Relaxed crystal structures

SrBiMnFeO6 (R3), relaxed in r2SCAN:
{"group": "R3", "cell": {"a": 5.491, "c": 13.304}, "sites": [["Sr", "3a", 0, 0, 0], ["Bi", "3a", 0, 0, 0.4797], ["Mn", "3a", 0, 0, 0.2514], ["Fe", "3a", 0, 0, 0.7539], ["O", "9b", 0.0209, 0.5516, 1.0101], ["O", "9b", 0.1116, 0.3431, 0.8402]]}

TlFe(BO3)2 (R-3), relaxed in r2SCAN:
{"group": "R-3", "cell": {"a": 4.807, "c": 15.283}, "sites": [["Tl", "3a", 0, 0, 0], ["Fe", "3b", 0, 0, 0.5], ["B", "6c", 0, 0, 0.2437], ["O", "18f", 0.0295, 0.2998, 0.2446]]}

FeAlO3 (R3c), relaxed in r2SCAN:
{"group": "R3c", "cell": {"a": 4.91, "c": 13.242}, "sites": [["Fe", "6a", 0, 0, 0.356], ["Al", "6a", 0, 0, 0.1472], ["O", "18b", 0.2914, -0.024, 0.244]]}
